Relaxed structures: Fd-3m YNi2(111) on P63/mmc Tc(0001)

4 cells of YNi2(111) on 13 of Tc(0001), with [01-1] along [7-5-20]; the film is strained by −1.9% and −1.9% in the plane and +1.5% along its normal. The learned potential PET-MAD placed the film on the substrate, for up to three pairs of terminations. DFT then relaxed up to 6 Å on each side of the interface, with the rest of the substrate held and the rest of the film rigid, and the same atoms of each slab alone.

The interface (48 Ni, 78 Tc and 24 Y atoms), relaxed in r2SCAN+rVV10:
150
Lattice="-2.7333 9.4685 0 -6.8333 -7.1014 0 0 0 38.4" pbc="T T F"
Tc -6.828 -5.52 6.838
Tc -5.462 -3.153 6.838
Tc -6.828 -0.786 6.838
Tc -4.095 -0.786 6.838
Tc -1.362 -0.786 6.838
Tc -8.195 1.581 6.838
Tc -5.462 1.581 6.838
Tc -2.728 1.581 6.838
Tc -6.828 3.948 6.838
Tc -4.095 3.948 6.838
Tc -1.361 3.948 6.838
Tc -5.462 6.315 6.838
Tc -2.728 6.315 6.838
Tc -6.828 -3.939 8.936
Tc -4.094 -3.939 8.936
Tc -8.194 -1.572 8.936
Tc -5.461 -1.572 8.936
Tc -2.728 -1.572 8.936
Tc -6.828 0.795 8.936
Tc -4.094 0.795 8.936
Tc -1.361 0.795 8.936
Tc -8.194 3.162 8.936
Tc -5.461 3.162 8.936
Tc -2.728 3.162 8.936
Tc -4.094 5.529 8.936
Tc -2.728 7.896 8.936
Tc -6.832 -5.525 11.144
Tc -5.466 -3.158 11.144
Tc -6.832 -0.791 11.144
Tc -4.099 -0.791 11.144
Tc -1.366 -0.791 11.144
Tc -8.199 1.576 11.144
Tc -5.466 1.576 11.144
Tc -2.732 1.576 11.144
Tc -6.832 3.943 11.144
Tc -4.099 3.943 11.144
Tc -1.366 3.943 11.144
Tc -5.466 6.31 11.144
Tc -2.732 6.311 11.144
Tc -4.103 -3.958 13.249
Tc -5.47 3.154 13.25
Tc -6.84 -3.953 13.253
Tc -8.202 -1.579 13.252
Tc -5.472 -1.585 13.25
Tc -2.744 -1.594 13.26
Tc -6.838 0.78 13.254
Tc -4.101 0.785 13.253
Tc -1.373 0.783 13.257
Tc -8.2 3.149 13.256
Tc -2.742 3.15 13.255
Tc -4.108 5.513 13.252
Tc -2.742 7.887 13.254
Tc -6.868 -5.513 15.55
Tc -5.467 -3.143 15.521
Tc -4.129 -0.768 15.541
Tc -1.375 -0.759 15.547
Tc -8.221 1.569 15.538
Tc -5.495 1.601 15.517
Tc -1.368 3.957 15.538
Tc -2.76 6.306 15.514
Tc -6.851 -0.78 15.582
Tc -2.739 1.567 15.551
Tc -4.132 3.947 15.562
Tc -6.851 3.969 15.566
Tc -5.471 6.31 15.565
Tc -2.804 -1.499 17.547
Tc -8.252 3.07 17.548
Tc -2.668 3.174 17.545
Tc -6.792 -3.924 17.599
Tc -8.248 -1.583 17.617
Tc -5.463 -1.604 17.616
Tc -6.846 0.829 17.614
Tc -4.17 0.835 17.605
Tc -2.771 7.824 17.598
Tc -4.073 -3.926 17.663
Tc -1.382 0.793 17.674
Tc -5.52 3.193 17.667
Tc -4.129 5.473 17.669
Ni -7.8 -3.467 19.766
Ni -4.047 -0.28 19.768
Ni -8.7 1.386 19.768
Ni -5.474 4.731 19.825
Y -5.535 -5.288 20.071
Y -6.849 -0.78 20.132
Y -3.604 2.6 20.071
Y -4.573 7.423 20.073
Ni -0.318 -0.146 21.749
Ni -2.73 0.339 21.746
Ni -1.104 2.184 21.748
Ni -3.791 -3.752 21.788
Ni -6.225 -3.14 21.794
Ni -4.464 -1.44 21.819
Ni -5.123 0.934 21.797
Ni -7.482 1.611 21.814
Ni -5.815 3.347 21.793
Ni -1.777 4.574 21.816
Ni -4.113 5.146 21.791
Ni -2.369 6.953 21.801
Y -5.489 -5.517 23.229
Y -2.066 -1.966 23.229
Y -3.432 2.764 23.228
Y -6.852 -0.784 23.277
Ni -4.816 -2.78 23.842
Ni -1.387 0.792 23.815
Ni -6.144 1.971 23.84
Ni -2.761 5.547 23.844
Y -7.548 -3.555 24.344
Y -4.105 -0.004 24.343
Y -8.903 1.201 24.346
Y -5.484 4.735 24.345
Ni -6.85 -5.912 25.899
Ni -5.143 -4.136 25.898
Ni -3.433 -2.361 25.899
Ni -5.825 -1.77 25.898
Ni -8.216 -1.177 25.899
Ni -1.726 -0.586 25.898
Ni -6.51 0.598 25.898
Ni -2.408 1.781 25.898
Ni -4.8 2.374 25.899
Ni -7.191 2.964 25.898
Ni -3.093 4.149 25.898
Ni -3.775 6.515 25.898
Y -7.533 -3.545 27.424
Y -4.117 0.005 27.424
Y -8.9 1.189 27.424
Y -5.483 4.74 27.424
Ni -5.484 -5.517 27.956
Ni -2.067 -1.966 27.956
Ni -6.851 -0.783 27.956
Ni -3.434 2.768 27.956
Y -4.799 -2.754 28.498
Y -1.383 0.796 28.498
Y -6.166 1.98 28.498
Y -2.749 5.531 28.498
Ni -6.506 -4.532 30.017
Ni -7.192 -2.166 30.019
Ni -3.089 -0.981 30.017
Ni -5.484 -0.387 30.018
Ni -7.873 0.203 30.017
Ni -3.775 1.385 30.019
Ni -8.558 2.568 30.019
Ni -2.067 3.163 30.018
Ni -4.456 3.753 30.017
Ni -6.851 4.347 30.018
Ni -5.142 6.119 30.019
Ni -3.434 7.898 30.018
Y -4.797 -2.743 31.559
Y -1.38 0.808 31.559
Y -6.163 1.991 31.559
Y -2.747 5.542 31.559

The strained slab of Fd-3m YNi2(111) alone (48 Ni and 24 Y atoms), relaxed in r2SCAN+rVV10:
72
Lattice="-2.7333 9.4685 0 -6.8333 -7.1014 0 0 0 25.6" pbc="T T F"
Y -5.483 -5.536 7.048
Ni -7.531 -3.557 6.988
Y -2.067 -1.985 7.048
Y -6.85 -0.802 7.048
Ni -4.115 -0.006 6.988
Ni -8.898 1.177 6.988
Y -3.433 2.749 7.048
Ni -5.481 4.728 6.988
Ni -3.78 -3.745 8.837
Ni -6.155 -3.158 8.838
Ni -4.459 -1.397 8.839
Ni -0.364 -0.195 8.837
Ni -2.738 0.393 8.838
Ni -5.147 0.989 8.837
Ni -7.522 1.577 8.838
Ni -1.042 2.154 8.839
Ni -5.826 3.337 8.839
Ni -1.73 4.54 8.837
Ni -4.105 5.127 8.838
Ni -2.409 6.888 8.839
Y -5.482 -5.529 10.279
Y -2.065 -1.978 10.279
Y -6.848 -0.795 10.279
Y -3.432 2.756 10.279
Ni -4.799 -2.772 10.886
Ni -1.382 0.779 10.886
Ni -6.166 1.963 10.886
Ni -2.749 5.513 10.886
Y -7.533 -3.56 11.4
Y -4.116 -0.01 11.4
Y -8.899 1.174 11.4
Y -5.483 4.725 11.4
Ni -6.848 -5.925 12.946
Ni -5.141 -4.149 12.945
Ni -3.431 -2.374 12.946
Ni -5.823 -1.783 12.946
Ni -8.214 -1.19 12.946
Ni -1.724 -0.599 12.945
Ni -6.508 0.585 12.945
Ni -2.406 1.768 12.946
Ni -4.798 2.36 12.946
Ni -7.189 2.951 12.946
Ni -3.091 4.136 12.945
Ni -3.773 6.502 12.946
Y -7.531 -3.558 14.472
Y -4.115 -0.008 14.472
Y -8.898 1.176 14.472
Y -5.481 4.727 14.472
Ni -5.482 -5.53 15.003
Ni -2.065 -1.979 15.003
Ni -6.849 -0.796 15.003
Ni -3.432 2.755 15.003
Y -4.798 -2.767 15.545
Y -1.381 0.783 15.545
Y -6.164 1.967 15.545
Y -2.748 5.518 15.545
Ni -6.504 -4.545 17.064
Ni -7.19 -2.179 17.067
Ni -3.087 -0.994 17.064
Ni -5.482 -0.4 17.065
Ni -7.871 0.189 17.064
Ni -3.773 1.371 17.067
Ni -8.556 2.555 17.067
Ni -2.066 3.15 17.065
Ni -4.454 3.74 17.064
Ni -6.849 4.334 17.065
Ni -5.14 6.106 17.067
Ni -3.432 7.885 17.065
Y -4.795 -2.756 18.606
Y -1.378 0.795 18.606
Y -6.161 1.978 18.606
Y -2.745 5.529 18.606

The interface (48 Ni, 78 Tc and 24 Y atoms), relaxed in r2SCAN+rVV10:
150
Lattice="-2.7333 9.4685 0 -6.8333 -7.1014 0 0 0 38.4" pbc="T T F"
Tc -6.828 -5.52 7.423
Tc -5.462 -3.153 7.423
Tc -6.828 -0.786 7.423
Tc -4.095 -0.786 7.423
Tc -1.362 -0.786 7.423
Tc -8.195 1.581 7.423
Tc -5.462 1.581 7.423
Tc -2.728 1.581 7.423
Tc -6.828 3.948 7.423
Tc -4.095 3.948 7.423
Tc -1.361 3.948 7.423
Tc -5.462 6.315 7.423
Tc -2.728 6.315 7.423
Tc -6.828 -3.939 9.521
Tc -4.094 -3.939 9.521
Tc -8.194 -1.572 9.521
Tc -5.461 -1.572 9.521
Tc -2.728 -1.572 9.521
Tc -6.828 0.795 9.521
Tc -4.094 0.795 9.521
Tc -1.361 0.795 9.521
Tc -8.194 3.162 9.521
Tc -5.461 3.162 9.521
Tc -2.728 3.162 9.521
Tc -4.094 5.529 9.521
Tc -2.728 7.896 9.521
Tc -6.832 -5.525 11.729
Tc -5.466 -3.158 11.729
Tc -6.832 -0.791 11.729
Tc -4.099 -0.791 11.729
Tc -1.366 -0.791 11.729
Tc -8.199 1.576 11.729
Tc -5.466 1.576 11.729
Tc -2.732 1.576 11.729
Tc -6.832 3.943 11.729
Tc -4.099 3.943 11.729
Tc -1.366 3.943 11.729
Tc -5.466 6.31 11.729
Tc -2.732 6.311 11.729
Tc -4.097 -3.959 13.847
Tc -8.194 -1.582 13.837
Tc -2.739 -1.59 13.827
Tc -6.829 0.779 13.832
Tc -1.363 0.788 13.84
Tc -5.467 3.145 13.85
Tc -8.209 3.152 13.833
Tc -2.735 3.153 13.84
Tc -4.116 5.517 13.84
Tc -6.839 -3.956 13.851
Tc -5.471 -1.576 13.852
Tc -4.093 0.786 13.852
Tc -2.734 7.879 13.866
Tc -5.475 -3.147 16.093
Tc -4.119 -0.796 16.139
Tc -1.431 -0.741 16.051
Tc -8.126 1.62 16.054
Tc -5.467 1.569 16.134
Tc -2.729 1.591 16.135
Tc -4.112 3.947 16.137
Tc -1.354 3.939 16.135
Tc -6.834 3.968 16.132
Tc -2.741 6.233 16.051
Tc -6.827 -5.553 16.16
Tc -6.876 -0.77 16.154
Tc -5.436 6.355 16.156
Tc -2.736 7.888 17.872
Tc -6.777 -3.975 18.141
Tc -4.101 -3.869 18.132
Tc -5.528 -1.616 18.137
Tc -3.978 0.844 18.181
Tc -5.499 3.014 18.176
Tc -2.838 3.256 18.196
Tc -8.245 -1.605 18.327
Tc -2.735 -1.532 18.334
Tc -6.875 0.733 18.313
Tc -1.315 0.775 18.291
Tc -8.171 3.14 18.323
Tc -4.145 5.567 18.294
Y -2.738 7.877 20.346
Y -4.812 -0.357 20.495
Y -1.385 3.087 20.503
Y -6.122 4.326 20.502
Ni -4.108 2.36 20.647
Ni -6.25 -5.886 20.706
Ni -2.729 -2.494 20.706
Ni -7.431 -1.134 20.701
Y -5.473 -3.157 21.218
Y -2.093 0.302 21.274
Y -6.887 1.629 21.293
Y -3.337 5.115 21.261
Ni -8.518 -0.194 22.846
Ni -9.258 2.181 22.846
Ni -4.104 7.453 22.843
Ni -7.186 -4.944 22.898
Ni -7.835 -2.537 22.863
Ni -3.744 -1.426 22.865
Ni -6.15 -0.786 22.898
Ni -4.436 1 22.871
Ni -2.758 2.753 22.872
Ni -5.119 3.33 22.872
Ni -7.565 3.946 22.872
Ni -5.804 5.707 22.895
Y -5.469 -3.158 24.37
Y -2.057 0.38 24.387
Y -6.845 1.58 24.397
Y -3.412 5.124 24.383
Ni -4.771 -0.4 24.939
Ni -1.379 3.164 24.937
Ni -6.161 4.317 24.94
Ni -2.738 7.884 24.923
Y -6.167 -5.914 25.486
Y -2.736 -2.387 25.485
Y -7.514 -1.184 25.486
Y -4.102 2.361 25.49
Ni -4.438 -4.156 27.008
Ni -6.847 -3.56 27.007
Ni -5.128 -1.773 27.008
Ni -1.022 -0.605 27.008
Ni -3.43 -0.009 27.007
Ni -5.805 0.578 27.008
Ni -8.213 1.175 27.007
Ni -1.712 1.777 27.008
Ni -6.495 2.961 27.008
Ni -2.388 4.129 27.008
Ni -4.797 4.725 27.007
Ni -3.078 6.512 27.008
Y -6.154 -5.924 28.556
Y -2.737 -2.373 28.556
Y -7.52 -1.19 28.556
Y -4.104 2.361 28.556
Ni -5.471 -3.163 29.019
Ni -2.054 0.388 29.019
Ni -6.837 1.572 29.019
Ni -3.421 5.122 29.019
Y -4.787 -0.401 29.886
Y -1.37 3.15 29.886
Y -6.154 4.334 29.886
Y -2.737 7.884 29.886
Ni -5.812 -4.55 30.999
Ni -4.098 -2.768 31.001
Ni -6.499 -2.174 31
Ni -2.396 -1 30.999
Ni -7.179 0.184 30.999
Ni -0.682 0.783 31.001
Ni -3.082 1.377 31
Ni -5.465 1.966 31.001
Ni -7.866 2.56 31
Ni -3.762 3.734 30.999
Ni -2.048 5.517 31.001
Ni -4.449 6.111 31

The strained slab of Fd-3m YNi2(111) alone (48 Ni and 24 Y atoms), relaxed in r2SCAN+rVV10:
72
Lattice="-2.7333 9.4685 0 -6.8333 -7.1014 0 0 0 24" pbc="T T F"
Y -4.773 -0.395 6.433
Y -1.356 3.152 6.438
Y -6.15 4.343 6.444
Y -2.725 7.892 6.444
Ni -6.144 -5.919 7.31
Ni -2.728 -2.369 7.309
Ni -7.51 -1.186 7.308
Ni -4.093 2.362 7.308
Y -5.464 -3.156 7.845
Y -2.046 0.388 7.843
Y -6.823 1.571 7.841
Y -3.411 5.119 7.838
Ni -7.185 -4.913 9.307
Ni -7.858 -2.583 9.305
Ni -3.768 -1.363 9.308
Ni -6.121 -0.78 9.309
Ni -8.552 -0.179 9.305
Ni -4.439 0.967 9.305
Ni -9.223 2.151 9.303
Ni -2.704 2.77 9.307
Ni -5.135 3.372 9.306
Ni -7.487 3.954 9.306
Ni -5.806 5.702 9.303
Ni -4.071 7.504 9.306
Y -5.46 -3.153 10.891
Y -2.043 0.398 10.89
Y -6.827 1.582 10.889
Y -3.41 5.133 10.887
Ni -4.777 -0.391 11.419
Ni -1.36 3.16 11.419
Ni -6.143 4.343 11.418
Ni -2.727 7.894 11.418
Y -6.144 -5.915 11.92
Y -2.727 -2.364 11.92
Y -7.511 -1.181 11.92
Y -4.094 2.37 11.92
Ni -4.427 -4.146 13.479
Ni -6.836 -3.55 13.479
Ni -5.117 -1.764 13.479
Ni -1.011 -0.595 13.479
Ni -3.419 0.001 13.479
Ni -5.794 0.588 13.479
Ni -8.202 1.184 13.479
Ni -1.7 1.787 13.479
Ni -6.484 2.971 13.479
Ni -2.377 4.139 13.479
Ni -4.786 4.735 13.479
Ni -3.067 6.521 13.479
Y -6.142 -5.914 15.027
Y -2.726 -2.363 15.027
Y -7.509 -1.18 15.027
Y -4.092 2.371 15.027
Ni -5.459 -3.153 15.491
Ni -2.043 0.398 15.491
Ni -6.826 1.581 15.491
Ni -3.409 5.132 15.491
Y -4.776 -0.391 16.357
Y -1.359 3.16 16.357
Y -6.142 4.343 16.357
Y -2.726 7.894 16.357
Ni -5.801 -4.541 17.47
Ni -4.087 -2.758 17.472
Ni -6.488 -2.164 17.472
Ni -2.384 -0.99 17.47
Ni -7.168 0.193 17.47
Ni -0.671 0.792 17.472
Ni -3.071 1.386 17.472
Ni -5.454 1.976 17.472
Ni -7.855 2.57 17.472
Ni -3.751 3.744 17.47
Ni -2.037 5.527 17.472
Ni -4.438 6.121 17.472

The interface (48 Ni, 78 Tc and 24 Y atoms), relaxed in r2SCAN+rVV10:
150
Lattice="-2.7333 9.4685 0 -6.8333 -7.1014 0 0 0 38.4" pbc="T T F"
Tc -6.828 -5.52 6.762
Tc -5.462 -3.153 6.762
Tc -6.828 -0.786 6.762
Tc -4.095 -0.786 6.762
Tc -1.362 -0.786 6.762
Tc -8.195 1.581 6.762
Tc -5.462 1.581 6.762
Tc -2.728 1.581 6.762
Tc -6.828 3.948 6.762
Tc -4.095 3.948 6.762
Tc -1.361 3.948 6.762
Tc -5.462 6.315 6.762
Tc -2.728 6.315 6.762
Tc -6.828 -3.939 8.86
Tc -4.094 -3.939 8.86
Tc -8.194 -1.572 8.86
Tc -5.461 -1.572 8.86
Tc -2.728 -1.572 8.86
Tc -6.828 0.795 8.86
Tc -4.094 0.795 8.86
Tc -1.361 0.795 8.86
Tc -8.194 3.162 8.86
Tc -5.461 3.162 8.86
Tc -2.728 3.162 8.86
Tc -4.094 5.529 8.86
Tc -2.728 7.896 8.86
Tc -6.832 -5.525 11.068
Tc -5.466 -3.158 11.068
Tc -6.832 -0.791 11.068
Tc -4.099 -0.791 11.068
Tc -1.366 -0.791 11.068
Tc -8.199 1.576 11.068
Tc -5.466 1.576 11.068
Tc -2.732 1.576 11.068
Tc -6.832 3.943 11.068
Tc -4.099 3.943 11.068
Tc -1.366 3.943 11.068
Tc -5.466 6.31 11.068
Tc -2.732 6.311 11.068
Tc -6.839 -3.948 13.171
Tc -4.107 -3.948 13.171
Tc -8.208 -1.583 13.168
Tc -5.474 -1.587 13.182
Tc -2.737 -1.58 13.174
Tc -6.838 0.781 13.171
Tc -4.106 0.788 13.168
Tc -1.371 0.786 13.17
Tc -5.477 3.149 13.167
Tc -2.739 3.148 13.178
Tc -8.205 3.154 13.178
Tc -4.108 5.521 13.175
Tc -2.739 7.882 13.174
Tc -4.109 -0.77 15.449
Tc -4.131 3.961 15.449
Tc -6.88 -5.498 15.471
Tc -5.484 -3.179 15.471
Tc -6.869 -0.768 15.481
Tc -1.38 -0.779 15.485
Tc -8.217 1.577 15.45
Tc -5.484 1.584 15.489
Tc -2.757 1.566 15.484
Tc -6.839 3.962 15.484
Tc -1.359 3.973 15.473
Tc -5.49 6.328 15.49
Tc -2.755 6.311 15.493
Tc -5.492 -1.601 17.435
Tc -8.249 3.183 17.448
Tc -2.743 3.183 17.437
Tc -2.796 -1.529 17.517
Tc -5.457 3.143 17.543
Tc -4.136 5.47 17.522
Tc -2.697 7.915 17.501
Tc -6.855 -3.942 17.588
Tc -4.098 -3.906 17.56
Tc -8.245 -1.568 17.571
Tc -6.858 0.833 17.552
Tc -4.147 0.778 17.559
Tc -1.375 0.763 17.557
Y -6.028 -1.137 20.025
Y -2.629 2.423 20.023
Y -7.432 3.542 20.028
Y -4.035 7.153 19.983
Ni -7.088 -5.3 21.734
Ni -5.369 -3.525 21.729
Ni -7.763 -2.917 21.732
Ni -3.662 -1.753 21.746
Ni -8.446 -0.571 21.727
Ni -1.955 0.042 21.735
Ni -4.343 0.637 21.74
Ni -6.731 1.203 21.741
Ni -9.145 1.804 21.749
Ni -5.044 2.984 21.736
Ni -3.321 4.774 21.739
Ni -5.729 5.355 21.727
Y -4.009 7.128 23.147
Y -6.052 -1.159 23.166
Y -2.641 2.406 23.166
Y -7.433 3.576 23.166
Ni -6.74 -3.914 23.744
Ni -3.324 -0.36 23.748
Ni -8.107 0.816 23.746
Ni -4.696 4.372 23.743
Y -4.005 -3.129 24.297
Y -0.597 0.422 24.298
Y -5.375 1.611 24.298
Y -1.958 5.167 24.297
Ni -5.717 -4.903 25.821
Ni -6.401 -2.537 25.82
Ni -2.3 -1.353 25.821
Ni -4.693 -0.759 25.82
Ni -7.084 -0.169 25.821
Ni -2.985 1.014 25.82
Ni -7.768 2.198 25.82
Ni -1.276 2.791 25.82
Ni -3.667 3.382 25.821
Ni -6.06 3.975 25.82
Ni -4.351 5.748 25.82
Ni -2.643 7.526 25.82
Y -4.01 -3.128 27.372
Y -0.593 0.422 27.372
Y -5.377 1.606 27.372
Y -1.96 5.157 27.372
Ni -6.059 -1.154 27.858
Ni -2.643 2.396 27.858
Ni -7.426 3.58 27.858
Ni -4.009 7.13 27.858
Y -6.743 -3.917 28.473
Y -3.326 -0.366 28.473
Y -8.109 0.817 28.473
Y -4.693 4.368 28.473
Ni -6.045 -6.279 29.917
Ni -4.355 -4.524 29.919
Ni -2.628 -2.728 29.917
Ni -5.047 -2.131 29.919
Ni -7.411 -1.545 29.917
Ni -0.939 -0.974 29.919
Ni -5.722 0.21 29.919
Ni -1.63 1.42 29.919
Ni -3.995 2.006 29.917
Ni -6.413 2.604 29.919
Ni -2.305 3.761 29.919
Ni -2.997 6.154 29.919
Y -6.741 -3.918 31.708
Y -3.324 -0.368 31.708
Y -8.107 0.816 31.708
Y -4.691 4.367 31.708
Ni -4.003 -3.123 31.769
Ni -0.587 0.427 31.769
Ni -5.37 1.611 31.769
Ni -1.954 5.162 31.769

The strained slab of Fd-3m YNi2(111) alone (48 Ni and 24 Y atoms), relaxed in r2SCAN+rVV10:
72
Lattice="-2.7333 9.4685 0 -6.8333 -7.1014 0 0 0 25.6" pbc="T T F"
Y -6.04 -1.147 6.997
Y -2.627 2.396 6.995
Y -7.411 3.593 7
Y -4.005 7.136 7
Ni -7.074 -5.308 8.549
Ni -5.356 -3.517 8.545
Ni -7.763 -2.925 8.535
Ni -8.446 -0.572 8.545
Ni -1.938 0.031 8.545
Ni -4.345 0.626 8.535
Ni -6.726 1.216 8.534
Ni -9.131 1.811 8.54
Ni -5.029 2.979 8.544
Ni -3.31 4.765 8.534
Ni -5.715 5.362 8.54
Ni -3.659 -1.756 8.552
Y -6.055 -1.145 10.049
Y -2.638 2.406 10.047
Y -7.414 3.58 10.053
Y -3.995 7.133 10.053
Ni -6.735 -3.905 10.581
Ni -3.319 -0.354 10.582
Ni -8.098 0.827 10.575
Ni -4.683 4.378 10.575
Y -4.001 -3.117 11.136
Y -0.585 0.436 11.137
Y -5.364 1.615 11.145
Y -1.949 5.165 11.146
Ni -5.709 -4.895 12.67
Ni -6.393 -2.528 12.67
Ni -2.292 -1.344 12.67
Ni -4.685 -0.751 12.669
Ni -7.076 -0.161 12.67
Ni -2.977 1.022 12.67
Ni -7.76 2.206 12.67
Ni -1.268 2.799 12.669
Ni -3.659 3.39 12.67
Ni -6.052 3.983 12.669
Ni -4.343 5.757 12.67
Ni -2.635 7.534 12.669
Y -4.002 -3.12 14.221
Y -0.585 0.43 14.221
Y -5.369 1.614 14.221
Y -1.952 5.165 14.221
Ni -6.051 -1.146 14.708
Ni -2.635 2.404 14.708
Ni -7.418 3.588 14.708
Ni -4.002 7.139 14.708
Y -6.735 -3.909 15.323
Y -3.318 -0.358 15.323
Y -8.101 0.825 15.323
Y -4.685 4.376 15.323
Ni -6.037 -6.271 16.767
Ni -4.347 -4.516 16.769
Ni -2.62 -2.72 16.767
Ni -5.039 -2.122 16.768
Ni -7.404 -1.537 16.767
Ni -0.931 -0.966 16.769
Ni -5.714 0.218 16.769
Ni -1.622 1.428 16.768
Ni -3.987 2.014 16.767
Ni -6.405 2.612 16.768
Ni -2.298 3.769 16.769
Ni -2.989 6.163 16.768
Y -6.733 -3.91 18.557
Ni -3.996 -3.115 18.618
Y -3.316 -0.36 18.557
Ni -0.579 0.435 18.618
Y -8.099 0.824 18.557
Ni -5.362 1.619 18.618
Y -4.683 4.375 18.557
Ni -1.946 5.17 18.618
